Relaxed structures: Ir(001) on Zr-ended CaZrO3(010) (orthorhombic perovskite structure)

The metal film is strained to fit the substrate, and the learned potential PET-MAD placed it. DFT then relaxed the substrate's upper half and the film's two nearest planes, with the rest of the film rigid.

The interface (16 Ca, 36 Ir, 48 O and 16 Zr atoms), relaxed in r2SCAN+rVV10:
116
Lattice="5.5648 5.7553 0 -5.5648 5.7553 0 0 0 33.2732" pbc="T T F"
O -2.242 2.582 5.5
O -0.542 5.46 5.5
O 5.023 5.46 5.5
O -2.242 8.337 5.5
Ca -0.135 3.235 5.663
Ca -2.648 6.112 5.663
Ca 2.917 6.112 5.663
Ca -0.135 8.99 5.663
O 1.04 1.773 7.01
O -3.823 4.65 7.01
O 1.742 4.651 7.01
O 1.04 7.528 7.01
Zr 2.763 2.894 7.43
Zr -5.546 5.772 7.43
Zr 0.019 5.772 7.43
Zr 2.763 8.65 7.43
O -1.039 3.954 7.862
O -1.744 6.832 7.862
O 3.821 6.832 7.862
O -1.04 9.709 7.862
Ca -0.068 2.574 9.476
O 2.183 3.121 9.471
Ca -2.714 5.451 9.476
Ca 2.85 5.451 9.476
O -4.966 5.999 9.471
O 0.599 5.999 9.471
Ca -0.068 8.329 9.476
O 2.183 8.876 9.471
O -1.097 4.028 11
O -1.686 6.906 11
O 3.879 6.906 11
O -1.097 9.783 11
Zr 2.779 2.876 11.458
Zr -5.561 5.753 11.459
Zr 0.003 5.753 11.459
Zr 2.779 8.631 11.458
O 1.095 1.729 11.929
O -3.878 4.607 11.929
O 1.687 4.607 11.929
O 1.096 7.484 11.929
O -2.204 2.643 13.478
Ca 0.06 3.162 13.454
O -0.609 5.498 13.466
O 4.974 5.531 13.472
Ca -2.865 6.051 13.458
Ca 2.715 6.056 13.469
O -2.173 8.385 13.466
Ca 0.077 8.941 13.469
O 1.093 1.739 15.005
O -3.875 4.621 15.023
O 1.688 4.601 15.015
O 1.075 7.483 15.028
Zr -0.011 5.741 15.438
Zr -2.778 8.631 15.448
Zr -0.005 0.013 15.464
Zr 2.77 8.632 15.47
O -1.113 4.019 15.912
O -1.68 6.9 15.909
O 3.858 6.895 15.887
O -1.085 9.78 15.879
Ca 2.852 5.432 17.448
Ca -2.709 5.483 17.45
Ca -0.125 8.304 17.424
Ca -0.046 2.622 17.465
O 2.229 3.083 17.485
O 0.611 5.915 17.47
O -4.933 6.075 17.49
O 2.082 8.893 17.486
O -1.245 4.124 18.832
O 3.923 7.056 18.779
O -1.137 9.907 18.798
O -1.555 6.983 18.885
Zr -0.009 5.646 19.41
Zr 5.45 5.772 19.391
Zr 2.776 8.597 19.404
Zr -2.694 8.603 19.465
O 0.988 2.031 19.84
O 1.964 4.764 19.797
O -4.011 4.638 19.875
O 1.082 7.392 19.905
Ir 0.885 2.708 21.836
Ir 2.75 4.757 21.758
Ir -4.541 4.713 21.886
Ir 0.961 6.779 21.901
Ir -0.888 4.745 22.017
Ir 4.626 6.627 22.019
Ir -2.687 6.66 22.012
Ir -0.94 8.61 21.991
Ir -2.69 2.838 22.13
Ir 0.984 4.738 23.802
Ir -4.607 6.631 23.823
Ir -0.859 6.676 23.833
Ir -2.776 8.596 23.819
Ir -0.931 10.495 23.791
Ir -0.84 2.808 23.881
Ir -2.746 4.756 23.895
Ir 2.779 6.643 23.864
Ir 0.954 8.624 23.87
Ir 0.961 2.828 25.804
Ir -0.894 4.746 25.804
Ir 2.816 4.746 25.804
Ir -2.749 6.664 25.804
Ir 0.961 6.664 25.804
Ir 4.671 6.664 25.804
Ir -0.894 8.583 25.804
Ir 2.816 8.583 25.804
Ir 0.961 10.501 25.804
Ir -0.894 2.827 27.721
Ir -2.749 4.746 27.721
Ir 0.961 4.746 27.721
Ir -4.604 6.664 27.721
Ir -0.894 6.664 27.721
Ir 2.816 6.664 27.721
Ir -2.749 8.583 27.721
Ir 0.961 8.583 27.721
Ir -0.894 10.501 27.721

The substrate's slab alone (16 Ca, 48 O and 16 Zr atoms), relaxed in r2SCAN+rVV10:
80
Lattice="5.5648 5.7553 0 -5.5648 5.7553 0 0 0 33.2732" pbc="T T F"
O -2.242 2.582 5.5
O -0.542 5.46 5.5
O 5.023 5.46 5.5
O -2.242 8.337 5.5
Ca -0.135 3.235 5.663
Ca -2.648 6.112 5.663
Ca 2.917 6.112 5.663
Ca -0.135 8.99 5.663
O 1.04 1.773 7.01
O -3.823 4.65 7.01
O 1.742 4.651 7.01
O 1.04 7.528 7.01
Zr 2.763 2.894 7.43
Zr -5.546 5.772 7.43
Zr 0.019 5.772 7.43
Zr 2.763 8.65 7.43
O -1.039 3.954 7.862
O -1.744 6.832 7.862
O 3.821 6.832 7.862
O -1.04 9.709 7.862
Ca -0.068 2.574 9.476
O 2.183 3.121 9.471
Ca -2.714 5.451 9.476
Ca 2.85 5.451 9.476
O -4.966 5.999 9.471
O 0.599 5.999 9.471
Ca -0.068 8.329 9.476
O 2.183 8.876 9.471
O -1.097 4.028 11
O -1.686 6.906 11
O 3.879 6.906 11
O -1.097 9.783 11
Zr 2.779 2.876 11.458
Zr -5.561 5.753 11.459
Zr 0.003 5.753 11.459
Zr 2.779 8.631 11.458
O 1.095 1.729 11.929
O -3.878 4.607 11.929
O 1.687 4.607 11.929
O 1.096 7.484 11.929
O -2.177 2.635 13.466
Ca 0.076 3.178 13.466
O -0.605 5.513 13.466
O 4.96 5.513 13.466
Ca -2.859 6.055 13.466
Ca 2.706 6.056 13.466
O -2.177 8.391 13.466
Ca 0.076 8.933 13.466
O 1.128 1.696 14.967
O -3.911 4.574 14.966
O 1.654 4.574 14.966
O 1.128 7.452 14.967
Zr -0.002 0.015 15.444
Zr -2.78 2.892 15.444
Zr 2.785 2.892 15.444
Zr -0.002 5.77 15.444
O -1.117 4.049 15.948
O -1.665 6.927 15.947
O 3.899 6.927 15.947
O -1.117 9.805 15.948
O 2.148 3.099 17.46
O -4.93 5.977 17.46
O 0.634 5.977 17.46
O 2.148 8.854 17.46
Ca -0.157 2.624 17.583
Ca -2.625 5.502 17.583
Ca 2.939 5.502 17.583
Ca -0.157 8.379 17.583
O -1.201 4.181 19.013
O -1.581 7.059 19.013
O 3.983 7.059 19.013
O -1.201 9.936 19.013
Zr 2.654 2.866 19.369
Zr -5.436 5.743 19.369
Zr 0.129 5.743 19.369
Zr 2.654 8.621 19.369
O 1.073 1.756 19.832
O -3.855 4.634 19.832
O 1.71 4.634 19.832
O 1.073 7.511 19.832

The strained film alone (36 Ir atoms), relaxed in r2SCAN+rVV10:
36
Lattice="5.5648 5.7553 0 -5.5648 5.7553 0 0 0 33.2732" pbc="T T F"
Ir 0.814 2.791 21.969
Ir -1.041 4.71 21.969
Ir 2.669 4.71 21.969
Ir -2.896 6.628 21.969
Ir 0.814 6.628 21.969
Ir 4.524 6.628 21.969
Ir -1.041 8.547 21.969
Ir 2.669 8.547 21.969
Ir 0.814 10.465 21.969
Ir 0.815 0.873 23.82
Ir -1.04 2.792 23.82
Ir 2.67 2.792 23.82
Ir -2.895 4.71 23.82
Ir 0.815 4.71 23.82
Ir 4.524 4.71 23.82
Ir -1.04 6.629 23.82
Ir 2.67 6.629 23.82
Ir 0.815 8.547 23.82
Ir 0.815 2.793 25.784
Ir -1.04 4.711 25.784
Ir 2.67 4.711 25.784
Ir -2.895 6.63 25.784
Ir 0.815 6.63 25.784
Ir 4.525 6.63 25.784
Ir -1.04 8.548 25.784
Ir 2.67 8.548 25.784
Ir 0.815 10.467 25.784
Ir 0.815 0.874 27.701
Ir -1.04 2.793 27.701
Ir 2.67 2.793 27.701
Ir -2.895 4.711 27.701
Ir 0.815 4.711 27.701
Ir 4.525 4.711 27.701
Ir -1.04 6.63 27.701
Ir 2.67 6.63 27.701
Ir 0.815 8.548 27.701
